Relaxed structures from a DFT study of interstitial C in Ga2O3 (C2/m)

They can include metastable forms and reference structures, such as a clean host or a free molecule. Learned potentials proposed many of the starting structures, and made any amorphous part.

A periodic cell (CGa68O102, charge -2), relaxed in HSE06:
171
Lattice="-3.3507 -4.5598 -11.2842 -1.3888 -12.1593 5.641 -10.8679 6.0797 -5.6454" pbc="T T T"
Ga -13.528 -1.507 -15.258
Ga -13.512 1.535 -15.257
O -13.071 -4.549 -13.497
O -13.082 -1.538 -13.485
O -13.047 1.447 -13.492
Ga -10.159 -3.027 -12.954
Ga -10.175 0.031 -12.946
O -9.179 -4.553 -12.68
O -9.184 -1.504 -12.659
Ga -13.379 -6.08 -12.324
Ga -13.421 -3.048 -12.326
Ga -13.411 -0.014 -12.322
O -11.507 -6.046 -11.705
O -11.506 -3.024 -11.665
O -5.394 -4.567 -11.632
O -11.513 -0.035 -11.64
O -13.536 -7.593 -10.94
O -7.443 -6.082 -10.903
O -13.571 -4.54 -10.937
O -7.419 -3.022 -10.93
O -13.578 -1.525 -10.922
Ga -11.622 -4.506 -10.3
Ga -11.696 -7.598 -10.168
Ga -5.564 -6.078 -10.221
Ga -5.541 -3.04 -10.24
Ga -11.663 -1.498 -10.246
Ga -11.675 1.534 -10.206
O -9.749 -7.601 -9.953
O -9.7 -4.513 -9.972
O -3.651 -6.071 -9.898
O -9.743 -1.507 -9.906
O -9.752 1.503 -9.854
Ga -8.813 -9.137 -9.625
Ga -8.807 -6.069 -9.616
Ga -8.74 -3.015 -9.615
Ga -8.751 0.004 -9.609
O -11.811 -9.24 -9.18
O -11.816 -5.957 -9.182
O -11.996 -12.189 -9.089
O -5.901 -7.605 -9.071
O -5.913 -4.557 -9.077
O -11.989 -3.007 -9.101
O -5.901 -1.515 -9.088
O -12.021 0.005 -9.074
O -12.032 3.025 -9.004
O -8.3 -9.134 -7.865
O -8.297 -6.07 -7.857
O -8.33 -12.158 -7.847
O -12.844 -7.601 -7.766
O -8.323 -3.043 -7.836
O -8.307 -0.007 -7.83
Ga -5.447 -10.65 -7.307
Ga -11.661 -9.039 -7.315
Ga -5.449 -7.605 -7.3
Ga -11.661 -6.163 -7.318
Ga -5.464 -4.567 -7.302
Ga -11.561 -3.074 -7.318
Ga -5.449 -1.518 -7.307
Ga -11.559 -0.013 -7.303
Ga -11.558 3.031 -7.259
O -4.433 -12.156 -7.039
O -10.607 -10.6 -7.01
O -4.466 -9.125 -7.018
O -10.501 -7.601 -6.984
O -4.469 -6.086 -7.011
O -10.606 -4.602 -7.019
O -4.497 -3.05 -7.003
O -10.577 -1.534 -7.021
O -10.572 1.503 -6.984
O -10.575 4.552 -6.969
Ga -8.658 -13.677 -6.698
Ga -8.705 -10.624 -6.698
Ga -8.665 -7.603 -6.709
Ga -8.71 -4.579 -6.692
Ga -2.542 -3.053 -6.677
Ga -8.673 -1.527 -6.681
Ga -8.665 1.522 -6.684
O -6.775 -13.675 -6.026
O -6.793 -10.635 -6.021
O -6.792 -7.603 -6.008
O -6.8 -4.567 -6.003
O -6.789 -1.521 -6.003
O -6.784 1.527 -5.998
O -12.867 -5.98 -5.851
O -12.87 -9.224 -5.849
O -8.824 -12.158 -5.286
O -8.827 -9.133 -5.27
O -8.832 -6.069 -5.27
O -2.728 -4.584 -5.279
O -8.838 -3.035 -5.288
O -8.833 0.002 -5.275
O -8.831 3.036 -5.269
O -2.701 -1.526 -5.121
Ga -6.938 -12.153 -4.614
Ga -6.951 -9.126 -4.604
Ga -13.104 -7.599 -4.55
Ga -6.959 -6.077 -4.602
Ga -6.949 -3.047 -4.612
Ga -6.946 -0.009 -4.598
Ga -6.939 3.022 -4.588
O -5.045 -15.211 -4.325
O -5.049 -12.146 -4.338
O -5.041 -9.123 -4.279
O -5.046 -6.085 -4.271
O -11.15 -1.508 -4.281
O -11.166 1.53 -4.268
O -11.174 -7.6 -4.227
O -11.145 -4.535 -4.23
O -5.053 -3.048 -4.25
O -5.05 -0.013 -4.249
Ga -4.034 -13.676 -3.953
Ga -4.04 -10.651 -3.982
Ga -10.18 -9.116 -3.985
Ga -4.054 -7.605 -3.983
Ga -10.189 -6.075 -3.989
Ga -4.054 -4.563 -3.98
Ga -10.16 -3.024 -3.977
Ga -10.175 0.015 -3.979
Ga -4.062 -1.533 -3.923
O -7.293 -4.558 -3.451
O -7.291 -1.527 -3.451
O -7.296 -10.637 -3.441
O -7.289 -7.601 -3.445
O -7.288 1.509 -3.436
O -3.567 -10.568 -2.219
O -9.718 -9.12 -2.2
O -3.59 -7.579 -2.213
O -9.721 -6.087 -2.212
O -3.592 -4.554 -2.204
O -9.698 -3.027 -2.215
O -3.605 -1.525 -2.156
O -3.593 1.515 -2.206
C -3.385 -13.68 -2.146
Ga -6.838 -10.629 -1.668
Ga -6.819 -7.593 -1.678
Ga -6.823 -4.551 -1.684
Ga -6.819 -1.517 -1.681
O -5.881 -12.148 -1.363
O -5.843 -9.112 -1.38
O -5.831 -6.075 -1.406
O -11.941 -4.551 -1.366
O -5.832 -3.037 -1.393
Ga -3.925 -12.146 -1.04
Ga -3.915 -9.106 -1.05
Ga -10.058 -7.593 -1.047
Ga -3.927 -6.071 -1.05
Ga -10.023 -4.552 -1.048
Ga -3.934 -3.044 -1.02
Ga -3.925 0.001 -1.029
O -2.027 -9.089 -0.366
O -8.159 -7.616 -0.379
O -2.036 -6.073 -0.367
O -8.159 -4.583 -0.422
O -2.042 -3.047 -0.333
O -4.074 -7.61 0.35
O -4.109 -10.626 0.353
O -10.214 -6.096 0.357
O -4.095 -4.566 0.363
Ga -2.186 -7.609 1.028
Ga -8.281 -6.133 0.989
Ga -2.194 -10.651 1.077
Ga -2.212 -4.562 1.054
O -6.356 -6.133 1.304
O -6.412 -9.142 1.37
Ga -5.429 -10.666 1.656
Ga -5.4 -7.636 1.658
O -2.543 -9.115 2.207
O -2.537 -6.091 2.196
O -2.55 -12.144 2.282
Ga -2.065 -12.155 4.027
Ga -2.065 -9.12 3.981

A periodic cell (CGa68O102, charge -1, net moment 1 μB), relaxed in HSE06:
171
Lattice="-3.3507 -4.5598 -11.2842 -1.3888 -12.1593 5.641 -10.8679 6.0797 -5.6454" pbc="T T T"
Ga -13.533 -1.504 -15.263
Ga -13.489 1.545 -15.26
O -13.06 -4.56 -13.502
O -13.05 -1.51 -13.496
O -13.06 1.521 -13.483
Ga -10.207 -0.019 -12.95
Ga -10.19 -3.049 -12.944
O -9.203 -4.567 -12.656
O -9.204 -1.53 -12.655
Ga -13.439 -6.062 -12.342
Ga -13.417 -3.036 -12.343
Ga -13.437 -0.01 -12.335
O -11.538 -6.068 -11.663
O -5.381 -4.549 -11.66
O -11.53 -3.042 -11.648
O -11.536 -0.007 -11.647
O -13.571 -7.596 -10.928
O -7.44 -6.065 -10.93
O -13.572 -4.563 -10.916
O -7.448 -3.043 -10.924
O -13.572 -1.514 -10.916
Ga -11.695 -7.588 -10.26
Ga -5.502 -6.03 -10.292
Ga -11.684 1.515 -10.254
Ga -11.676 -10.641 -10.247
Ga -11.688 -4.563 -10.246
Ga -5.542 -3.021 -10.242
Ga -11.694 -1.521 -10.244
O -9.801 -7.563 -9.996
O -3.584 -6.038 -9.961
O -9.773 -4.564 -9.908
O -9.781 -1.524 -9.913
O -9.777 1.521 -9.906
Ga -8.81 -9.085 -9.674
Ga -8.775 -6.086 -9.62
Ga -8.789 -3.042 -9.627
Ga -8.799 -0.002 -9.612
O -5.717 -7.497 -9.173
O -12.038 -12.16 -9.084
O -12.023 -9.114 -9.092
O -12.034 -6.078 -9.081
O -5.877 -4.533 -9.094
O -12.026 -3.044 -9.084
O -5.897 -1.513 -9.072
O -12.022 0.002 -9.093
O -12.021 3.036 -9.097
C -8.133 -9.229 -7.854
O -8.324 -3.035 -7.856
O -8.315 -12.224 -7.846
O -6.823 -9.132 -7.79
O -8.327 -6.086 -7.838
O -8.328 0.001 -7.843
Ga -5.438 -13.655 -7.301
Ga -5.511 -10.578 -7.296
Ga -11.582 -9.131 -7.314
Ga -5.507 -7.644 -7.334
Ga -11.563 -6.083 -7.311
Ga -5.432 -4.577 -7.316
Ga -11.557 -3.042 -7.316
Ga -5.433 -1.525 -7.301
Ga -11.557 0.003 -7.324
Ga -11.554 3.041 -7.326
O -4.477 -12.126 -7.001
O -10.626 -10.659 -7.007
O -4.413 -9.107 -6.988
O -10.582 -7.614 -7.026
O -4.472 -6.105 -7.016
O -10.574 -4.564 -7.021
O -4.448 -3.046 -7.019
O -10.569 -1.522 -7.043
O -10.566 1.521 -7.04
O -10.567 4.566 -7.041
Ga -8.671 -13.707 -6.688
Ga -8.654 -4.554 -6.695
Ga -2.542 -3.042 -6.682
Ga -8.665 -1.518 -6.689
Ga -8.668 1.516 -6.669
Ga -8.704 -10.7 -6.636
Ga -8.694 -7.568 -6.576
O -6.779 -13.704 -5.996
O -12.912 -9.117 -6.009
O -12.901 -6.08 -6.007
O -6.773 -4.545 -6.013
O -6.776 -1.517 -6.008
O -6.78 1.516 -5.982
O -6.748 -10.727 -5.86
O -6.773 -7.514 -5.911
O -8.858 -12.172 -5.274
O -8.851 -6.06 -5.265
O -2.705 -4.555 -5.288
O -8.816 -3.05 -5.292
O -2.703 -1.516 -5.276
O -8.83 -0.005 -5.28
O -8.827 3.042 -5.271
O -8.832 -9.074 -5.175
Ga -6.931 -12.15 -4.564
Ga -13.076 -7.602 -4.602
Ga -6.923 -6.084 -4.575
Ga -6.931 -3.043 -4.611
Ga -6.95 -0.002 -4.588
Ga -6.946 3.039 -4.586
Ga -6.956 -9.129 -4.544
O -5.014 -15.187 -4.264
O -11.171 -7.6 -4.269
O -11.156 -4.565 -4.271
O -5.025 -3.032 -4.283
O -11.107 -1.555 -4.325
O -5.037 0.008 -4.269
O -11.13 1.527 -4.314
O -5.017 -12.169 -4.216
O -5.04 -9.118 -4.237
O -5.016 -6.064 -4.249
Ga -4.023 -13.676 -3.966
Ga -4.045 -10.636 -3.977
Ga -4.05 -7.597 -3.982
Ga -10.184 -6.085 -3.966
Ga -4.034 -4.548 -3.984
Ga -10.144 -3.06 -3.985
Ga -4.047 -1.509 -3.982
Ga -10.191 -0.007 -3.985
Ga -10.192 -9.117 -3.933
O -7.307 -10.646 -3.374
O -7.275 -7.588 -3.389
O -7.281 -4.556 -3.442
O -7.282 -1.529 -3.443
O -7.289 1.516 -3.432
O -3.568 -13.684 -2.192
O -3.584 -10.636 -2.197
O -9.722 -9.12 -2.173
O -3.586 -7.604 -2.207
O -9.717 -6.08 -2.201
O -3.57 -4.552 -2.222
O -9.72 -3.034 -2.205
O -3.589 -1.513 -2.213
O -3.596 1.498 -2.204
Ga -6.814 -4.559 -1.669
Ga -6.836 -1.53 -1.663
Ga -6.82 -10.643 -1.624
Ga -6.808 -7.594 -1.63
O -5.832 -12.168 -1.352
O -5.819 -6.069 -1.369
O -11.964 -4.546 -1.376
O -5.825 -3.038 -1.399
O -5.833 -9.122 -1.341
Ga -3.9 -6.071 -1.053
Ga -10.052 -4.553 -1.052
Ga -3.904 -3.041 -1.054
Ga -3.921 -12.156 -1.045
Ga -3.925 -9.113 -1.042
Ga -10.053 -7.598 -1.031
Ga -3.94 -0.012 -1.043
O -2.029 -9.129 -0.37
O -8.167 -7.602 -0.356
O -2.028 -6.086 -0.406
O -8.165 -4.553 -0.382
O -2.026 -3.02 -0.414
O -4.064 -4.548 0.331
O -4.087 -10.642 0.37
O -4.082 -7.603 0.363
O -10.201 -6.062 0.355
Ga -2.159 -7.635 1.012
Ga -2.201 -10.647 1.054
Ga -2.191 -4.554 1.064
O -6.433 -6.085 1.329
O -6.423 -9.112 1.378
Ga -5.435 -10.631 1.663
Ga -5.423 -7.587 1.667
O -2.353 -6.16 2.131
O -2.543 -12.164 2.204
O -2.525 -9.136 2.202
Ga -2.074 -12.149 3.974

A periodic cell (CGa68O102), relaxed in HSE06:
171
Lattice="-3.3507 -4.5598 -11.2842 -1.3888 -12.1593 5.641 -10.8679 6.0797 -5.6454" pbc="T T T"
Ga -13.532 -1.496 -15.253
Ga -13.506 1.588 -15.197
O -13.053 -4.571 -13.511
O -13.067 -1.576 -13.483
O -13.115 1.403 -13.409
Ga -10.179 -3.052 -12.94
Ga -10.188 -0.021 -12.928
O -9.174 -4.561 -12.655
O -9.188 -1.536 -12.654
Ga -13.372 -6.102 -12.411
Ga -13.415 -3.082 -12.327
Ga -13.415 -0.099 -12.307
O -11.506 -6.075 -11.657
O -5.387 -4.559 -11.646
O -11.52 -3.06 -11.646
O -11.514 -0.044 -11.617
O -13.544 -7.598 -11.068
O -7.427 -6.072 -10.912
O -13.578 -4.572 -10.93
O -7.436 -3.046 -10.923
O -13.577 -1.546 -10.908
Ga -11.669 -7.612 -10.258
Ga -11.676 -10.652 -10.238
Ga -5.53 -6.068 -10.221
Ga -11.694 -4.577 -10.242
Ga -5.552 -3.031 -10.246
Ga -11.671 -1.54 -10.232
Ga -11.633 1.486 -10.165
O -9.763 -7.586 -9.941
O -3.625 -6.037 -9.883
O -9.778 -4.57 -9.912
O -9.761 -1.536 -9.906
O -9.737 1.5 -9.857
Ga -8.81 -9.12 -9.632
Ga -8.774 -6.079 -9.626
Ga -8.781 -3.057 -9.629
Ga -8.771 -0.024 -9.602
O -12.019 -12.169 -9.066
O -11.901 -9.134 -9.089
O -5.889 -7.592 -9.065
O -12.044 -6.107 -9.072
O -5.87 -4.545 -9.069
O -12.017 -3.054 -9.085
O -5.874 -1.501 -9.088
O -11.999 -0.03 -9.051
O -12.017 3.024 -9.033
O -8.331 -12.165 -7.855
O -8.362 -9.105 -7.861
O -14.037 -8.357 -7.922
O -8.307 -3.043 -7.861
O -8.337 -6.082 -7.849
O -8.302 -0.009 -7.833
Ga -5.453 -10.666 -7.291
Ga -11.575 -9.143 -7.277
Ga -5.452 -7.621 -7.287
Ga -11.548 -6.072 -7.295
Ga -5.411 -4.564 -7.296
Ga -11.57 -3.038 -7.312
Ga -5.426 -1.513 -7.308
Ga -11.559 -0.01 -7.276
Ga -11.556 3.037 -7.268
O -4.44 -12.189 -7.075
O -10.584 -10.664 -7
O -4.461 -9.145 -7.005
O -10.6 -7.607 -6.999
O -4.467 -6.108 -6.973
O -10.569 -4.55 -7.027
O -4.409 -3.033 -7.02
O -10.567 -1.53 -7.012
O -10.572 1.511 -6.991
O -10.577 4.564 -6.992
Ga -8.669 -13.687 -6.702
Ga -8.684 -10.629 -6.719
Ga -8.689 -7.597 -6.69
Ga -8.655 -4.555 -6.702
Ga -8.654 -1.528 -6.694
Ga -8.665 1.518 -6.677
Ga -2.558 -3.229 -6.446
O -6.786 -13.685 -6.033
O -6.839 -10.595 -6.046
O -6.805 -7.591 -6.006
O -12.875 -6.067 -5.981
O -6.769 -4.555 -6.012
O -6.763 -1.527 -6.007
O -6.786 1.529 -5.992
O -12.837 -9.218 -5.887
O -8.849 -12.172 -5.288
O -8.859 -9.101 -5.287
O -8.841 -6.062 -5.286
O -8.817 -3.035 -5.305
O -2.675 -1.599 -5.277
O -8.822 -0.004 -5.279
O -8.835 3.045 -5.26
O -2.704 -4.641 -5.171
Ga -7.026 -12.112 -4.606
Ga -6.977 -9.09 -4.61
Ga -13.059 -7.622 -4.573
Ga -6.96 -6.069 -4.602
Ga -6.935 -3.034 -4.604
Ga -6.93 -0.004 -4.599
Ga -6.947 3.035 -4.582
O -5.155 -11.985 -4.493
Ga -4.166 -13.518 -4.354
O -5.031 -15.151 -4.323
O -5.071 -9.066 -4.284
O -5.058 -6.07 -4.253
O -11.154 -4.558 -4.277
O -5.021 -3.042 -4.276
O -11.157 -1.513 -4.288
O -5.009 -0.018 -4.286
O -11.161 1.533 -4.264
O -11.155 -7.602 -4.241
Ga -4.075 -10.579 -4.005
Ga -10.162 -9.121 -3.956
Ga -4.058 -7.576 -3.974
Ga -10.171 -6.08 -3.978
Ga -10.166 -3.035 -4.026
Ga -4.018 -1.532 -3.975
Ga -10.174 0.012 -3.998
Ga -4.078 -4.567 -3.915
O -7.352 -10.594 -3.444
O -7.325 -7.575 -3.438
O -7.281 -4.546 -3.446
O -7.266 -1.518 -3.442
O -7.267 1.507 -3.434
C -3.58 -13.286 -2.517
O -9.664 -3.052 -2.276
O -3.606 -10.495 -2.243
O -9.716 -9.115 -2.179
O -3.582 -7.54 -2.209
O -9.715 -6.089 -2.2
O -3.577 -4.543 -2.168
O -3.576 -1.521 -2.199
O -3.58 1.514 -2.214
Ga -6.864 -10.603 -1.677
Ga -6.852 -7.573 -1.668
Ga -6.825 -4.545 -1.672
Ga -6.809 -1.518 -1.667
O -5.877 -12.12 -1.398
O -5.862 -9.089 -1.377
O -5.843 -6.066 -1.381
O -11.964 -4.551 -1.409
O -5.823 -3.036 -1.381
Ga -3.939 -9.043 -1.064
Ga -10.038 -4.559 -1.09
Ga -3.941 -12.013 -1.046
Ga -10.065 -7.595 -1.016
Ga -3.935 -6.052 -1.023
Ga -3.917 -3.023 -1.019
Ga -3.913 0.001 -1.046
O -2.041 -9.107 -0.371
O -8.177 -7.59 -0.352
O -8.159 -4.557 -0.378
O -2.038 -6.073 -0.345
O -2.031 -3.033 -0.332
O -4.095 -10.638 0.349
O -4.094 -7.592 0.353
O -10.219 -6.054 0.395
O -4.092 -4.553 0.379
Ga -2.189 -10.651 1.034
Ga -2.198 -7.594 1.038
Ga -2.206 -4.556 1.072
O -6.408 -6.097 1.349
O -6.418 -9.13 1.366
Ga -5.436 -10.649 1.659
Ga -5.432 -7.611 1.656
O -2.552 -12.166 2.208
O -2.569 -9.127 2.167
O -2.549 -6.087 2.211
Ga -2.116 -9.132 3.932
Ga -2.083 -12.159 3.984

A periodic cell (CGa68O102, charge +1, net moment 1 μB), relaxed in HSE06:
171
Lattice="-3.3507 -4.5598 -11.2842 -1.3888 -12.1593 5.641 -10.8679 6.0797 -5.6454" pbc="T T T"
Ga -13.488 1.546 -15.245
O -13.067 -4.559 -13.533
O -13.061 -1.53 -13.507
O -13.05 1.543 -13.457
Ga -10.173 -3.018 -12.972
Ga -10.174 0.038 -12.954
O -9.192 -4.541 -12.659
O -9.202 -1.496 -12.661
Ga -13.401 -6.102 -12.435
Ga -13.427 -3.051 -12.364
Ga -13.381 -0.036 -12.343
O -11.513 -6.083 -11.734
O -11.523 -3.038 -11.681
O -5.402 -4.549 -11.591
O -11.517 0.012 -11.648
O -13.591 -7.674 -11.108
O -13.593 -4.535 -10.974
O -7.451 -6.07 -10.911
O -7.464 -3.044 -10.907
O -13.563 -1.522 -10.93
Ga -11.628 -7.718 -10.465
Ga -11.706 -4.536 -10.364
Ga -11.684 -10.689 -10.259
Ga -5.548 -6.061 -10.215
Ga -5.564 -3.024 -10.215
Ga -11.695 -1.535 -10.234
Ga -11.651 1.492 -10.219
O -9.796 -7.61 -9.898
O -3.626 -6.047 -9.891
O -9.838 -4.606 -9.901
O -9.792 -1.538 -9.928
O -9.762 1.519 -9.93
Ga -8.784 -9.131 -9.62
Ga -8.795 -6.096 -9.618
Ga -8.83 -3.073 -9.64
Ga -8.797 -0.02 -9.636
O -12.348 -6.253 -9.442
O -12.011 -9.144 -9.169
O -12.048 -12.173 -9.082
O -5.881 -7.581 -9.075
O -5.872 -4.536 -9.058
O -12.038 -3.093 -9.104
O -5.887 -1.503 -9.075
O -12.017 -0.019 -9.077
O -12.032 3.022 -9.078
C -12.727 -6.704 -8.243
O -14.045 -7.152 -8.133
O -8.285 -9.131 -7.86
O -8.297 -6.087 -7.859
O -8.344 -3.065 -7.878
O -8.338 -0.021 -7.868
O -8.333 -12.154 -7.84
Ga -11.576 -9.037 -7.379
Ga -5.451 -13.68 -7.289
Ga -5.448 -10.64 -7.306
Ga -5.418 -7.583 -7.306
Ga -5.39 -4.538 -7.299
Ga -11.597 -3.094 -7.318
Ga -5.414 -1.505 -7.312
Ga -11.565 -0.035 -7.3
Ga -11.568 3.013 -7.292
O -4.366 -3.003 -7.053
O -4.452 -12.164 -7.032
O -10.597 -10.587 -7.047
O -4.459 -9.117 -7.027
O -4.42 -6.068 -7.005
O -10.579 -4.604 -7.008
O -10.593 -1.569 -7.041
O -10.579 1.493 -7.032
O -10.582 4.532 -6.999
O -10.463 -7.646 -6.879
Ga -11.524 -6.15 -6.884
Ga -8.684 -13.667 -6.675
Ga -8.682 -10.627 -6.691
Ga -8.592 -7.617 -6.695
Ga -8.643 -4.571 -6.71
Ga -8.675 -1.542 -6.723
Ga -8.662 1.502 -6.715
Ga -2.546 -3.161 -6.506
O -6.781 -13.686 -5.985
O -6.779 -10.646 -6.004
O -12.925 -9.067 -6.044
O -6.754 -7.589 -6.002
O -6.746 -4.543 -6.028
O -6.763 -1.528 -6.04
O -6.766 1.502 -6.024
O -12.971 -6.036 -5.721
O -8.841 -12.161 -5.284
O -8.794 -9.142 -5.262
O -8.807 -6.057 -5.276
O -8.818 -3.045 -5.322
O -2.724 -1.528 -5.346
O -8.828 -0.013 -5.312
O -8.826 3.023 -5.293
O -2.692 -4.588 -5.222
Ga -6.953 -12.143 -4.603
Ga -6.932 -9.127 -4.579
Ga -6.927 -6.082 -4.603
Ga -6.93 -3.04 -4.637
Ga -6.944 -0.001 -4.632
Ga -6.95 3.032 -4.601
Ga -13.096 -7.584 -4.496
O -5.032 -12.122 -4.298
O -5.023 -9.106 -4.265
O -5.022 -6.078 -4.27
O -11.166 -4.581 -4.257
O -5.008 -3.04 -4.302
O -11.156 -1.517 -4.299
O -5.026 0.003 -4.296
O -11.157 1.535 -4.29
O -4.999 -15.154 -4.204
Ga -4.026 -13.625 -4.179
O -11.167 -7.59 -4.243
Ga -4.027 -10.614 -3.97
Ga -10.162 -9.116 -3.999
Ga -4.03 -7.592 -3.977
Ga -10.139 -6.085 -3.972
Ga -10.175 -3.046 -4.05
Ga -4.05 -1.511 -3.982
Ga -10.174 0.009 -4.022
Ga -10.17 3.055 -3.999
Ga -4.056 -4.564 -3.94
O -7.254 -4.551 -3.472
O -7.258 -1.522 -3.483
O -7.277 1.509 -3.458
O -7.266 -10.644 -3.426
O -7.279 -7.595 -3.439
O -9.695 -3.06 -2.292
O -3.588 -10.577 -2.177
O -9.719 -9.133 -2.218
O -3.561 -7.57 -2.206
O -9.704 -6.112 -2.208
O -3.581 -4.541 -2.184
O -3.601 -1.508 -2.205
O -3.603 1.533 -2.181
Ga -6.796 -10.635 -1.66
Ga -6.824 -7.595 -1.665
Ga -6.78 -4.562 -1.715
Ga -6.798 -1.506 -1.718
O -5.777 -12.162 -1.408
O -5.831 -9.106 -1.363
O -5.82 -6.083 -1.387
O -11.991 -4.573 -1.381
O -5.833 -3.03 -1.374
Ga -10.073 -4.584 -1.131
Ga -3.917 -9.063 -1.03
Ga -10.062 -7.626 -1.044
Ga -3.917 -6.064 -1.035
Ga -3.922 -3.022 -1.028
Ga -3.933 0.011 -1.03
Ga -3.928 -12.029 -0.936
O -8.148 -4.6 -0.455
O -8.167 -7.613 -0.368
O -2.036 -6.07 -0.359
O -2.04 -3.024 -0.353
O -2.041 -9.117 -0.345
O -10.223 -6.094 0.346
O -4.124 -10.595 0.413
O -4.088 -7.585 0.367
O -4.091 -4.545 0.37
Ga -2.193 -7.59 1.037
Ga -2.202 -4.549 1.055
Ga -2.241 -10.636 1.182
O -6.436 -9.105 1.381
O -6.418 -6.087 1.354
Ga -5.471 -10.624 1.698
Ga -5.428 -7.598 1.668
O -2.562 -9.093 2.229
O -2.535 -6.075 2.199
O -2.644 -12.177 2.327
Ga -2.098 -12.186 4.058

A periodic cell (CGa68O102, charge +4), relaxed in HSE06:
171
Lattice="-3.3507 -4.5598 -11.2842 -1.3888 -12.1593 5.641 -10.8679 6.0797 -5.6454" pbc="T T T"
Ga -13.48 1.508 -15.25
O -13.085 -4.573 -13.524
O -13.056 -1.551 -13.506
O -13.06 1.498 -13.47
Ga -10.165 -3.056 -12.961
Ga -10.132 -0.043 -13.007
O -9.16 -1.55 -12.661
Ga -13.418 -6.086 -12.362
Ga -13.409 -3.072 -12.359
Ga -13.425 -0.062 -12.378
Ga -7.339 -4.419 -12.158
O -11.511 -6.087 -11.674
O -11.51 -3.067 -11.674
O -11.511 -0.063 -11.731
O -5.424 -4.58 -11.565
O -7.464 -6.069 -10.999
O -13.572 -4.572 -10.954
O -13.564 -1.517 -10.956
O -13.56 -7.611 -10.947
O -7.448 -3.006 -10.855
Ga -11.63 1.32 -10.44
Ga -11.659 -10.651 -10.26
Ga -11.675 -7.607 -10.277
Ga -11.681 -4.577 -10.29
Ga -11.694 -1.578 -10.267
Ga -5.55 -3.011 -10.17
Ga -5.563 -6.064 -10.135
O -9.764 -7.603 -9.93
O -3.631 -6.082 -9.904
O -9.764 -4.55 -9.94
O -9.794 -1.5 -9.921
O -9.838 1.546 -9.878
Ga -8.812 -9.132 -9.576
Ga -8.801 -6.075 -9.629
Ga -8.821 -3.016 -9.584
Ga -8.795 0.012 -9.62
O -12.024 -12.175 -9.112
O -12.012 -9.129 -9.104
O -12.017 -6.087 -9.116
O -12.035 -3.068 -9.117
O -5.901 -1.494 -9.081
O -12.048 -0.004 -9.13
O -5.933 -7.58 -9.032
O -5.914 -4.541 -9.029
O -8.312 0.003 -7.857
O -8.297 -12.151 -7.846
O -8.366 -9.11 -7.81
O -8.372 -6.079 -7.848
O -8.336 -3.024 -7.827
Ga -11.493 -9.157 -7.372
Ga -11.499 -6.056 -7.385
Ga -11.538 -3.015 -7.369
Ga -5.438 -10.637 -7.271
Ga -5.447 -7.594 -7.259
Ga -5.45 -4.548 -7.253
Ga -5.49 -1.508 -7.323
Ga -11.611 -0.001 -7.345
O -10.59 -1.492 -7.05
O -10.566 1.5 -7.097
O -4.466 -12.169 -7.022
O -10.575 -10.677 -6.991
O -4.451 -9.113 -7.024
O -4.45 -6.067 -7
O -10.584 -4.534 -7.002
O -4.464 -3.01 -6.976
Ga -11.45 3.024 -6.959
O -10.622 -7.603 -6.945
O -10.509 4.563 -6.927
Ga -8.649 -13.639 -6.678
Ga -8.655 -10.641 -6.67
Ga -8.669 -7.589 -6.66
Ga -8.67 -4.553 -6.685
Ga -2.559 -3.067 -6.738
Ga -8.688 -1.505 -6.684
Ga -8.627 1.511 -6.7
O -6.777 -13.687 -5.994
O -6.781 -10.628 -5.981
O -12.854 -9.181 -6.007
O -6.791 -7.584 -5.978
O -12.86 -6.029 -6.021
O -6.806 -4.561 -5.987
O -6.78 -1.52 -5.985
O -6.767 1.519 -6
O -8.838 -12.141 -5.271
O -8.848 -9.11 -5.255
O -8.859 -6.081 -5.27
O -8.871 -3.043 -5.274
O -2.615 -1.528 -5.319
O -8.849 0.003 -5.298
O -8.82 3.024 -5.3
O -2.641 -4.484 -5.226
Ga -12.872 -7.6 -5.006
Ga -6.932 -12.134 -4.592
Ga -6.943 -9.111 -4.568
Ga -6.939 -6.077 -4.579
Ga -7.009 -3.057 -4.584
Ga -6.99 0.01 -4.59
Ga -6.91 3.02 -4.603
Ga -4.217 -1.522 -4.396
O -5.014 -15.222 -4.28
O -5.024 -9.111 -4.271
O -5.011 -6.052 -4.268
O -5.059 -3.077 -4.267
O -11.19 -1.522 -4.298
O -5.05 0.035 -4.255
O -11.164 1.544 -4.331
O -5.021 -12.165 -4.247
O -11.228 -7.598 -4.178
O -11.242 -4.59 -4.239
Ga -4.026 -13.685 -4.003
Ga -4.038 -10.634 -4.008
Ga -10.168 -9.123 -3.967
Ga -4.041 -7.587 -4.015
Ga -10.168 -6.072 -3.967
Ga -10.215 -3.044 -3.985
Ga -10.2 0 -4.008
Ga -10.134 3.034 -3.981
Ga -4.006 -4.56 -3.935
O -7.268 -10.635 -3.417
O -7.273 -7.589 -3.422
O -7.298 -4.564 -3.426
O -7.28 -1.52 -3.445
O -7.29 1.519 -3.439
O -1.473 -2.621 -3.073
C -2.097 -1.52 -2.866
O -3.32 -1.52 -2.487
O -3.556 -13.691 -2.211
O -3.586 -10.628 -2.215
O -9.71 -9.119 -2.208
O -3.561 -7.572 -2.243
O -9.719 -6.078 -2.204
O -3.562 -4.53 -2.156
O -9.721 -3.045 -2.229
O -3.553 1.504 -2.151
Ga -6.788 -7.591 -1.662
Ga -6.8 -4.557 -1.67
Ga -6.827 -1.523 -1.678
Ga -6.811 -10.639 -1.649
O -5.817 -9.122 -1.354
O -5.809 -6.067 -1.364
O -11.957 -4.53 -1.435
O -5.789 -3.021 -1.417
O -5.791 -0.022 -1.42
O -5.843 -12.182 -1.319
Ga -3.94 -12.136 -1.118
Ga -3.929 -9.072 -1.122
Ga -10.013 -4.545 -1.058
Ga -9.969 -7.603 -1.04
Ga -3.912 -6.097 -1.05
Ga -3.983 -3.161 -0.875
O -2.043 -9.068 -0.448
O -8.13 -7.603 -0.365
O -2.044 -6.049 -0.36
O -8.139 -4.556 -0.377
O -2.08 -2.996 -0.285
O -4.078 -7.602 0.344
O -4.026 -10.726 0.415
O -10.205 -6.069 0.353
O -4.095 -4.574 0.431
Ga -2.163 -10.444 0.848
Ga -2.218 -7.537 1.05
Ga -2.215 -4.555 1.135
O -6.383 -9.14 1.388
O -6.415 -6.097 1.387
Ga -5.386 -10.64 1.709
Ga -5.41 -7.608 1.661
O -2.562 -9.114 2.164
O -2.558 -6.068 2.237
O -2.863 -12.577 2.566
Ga -2.127 -9.102 3.951
Ga -1.97 -12.138 4.319
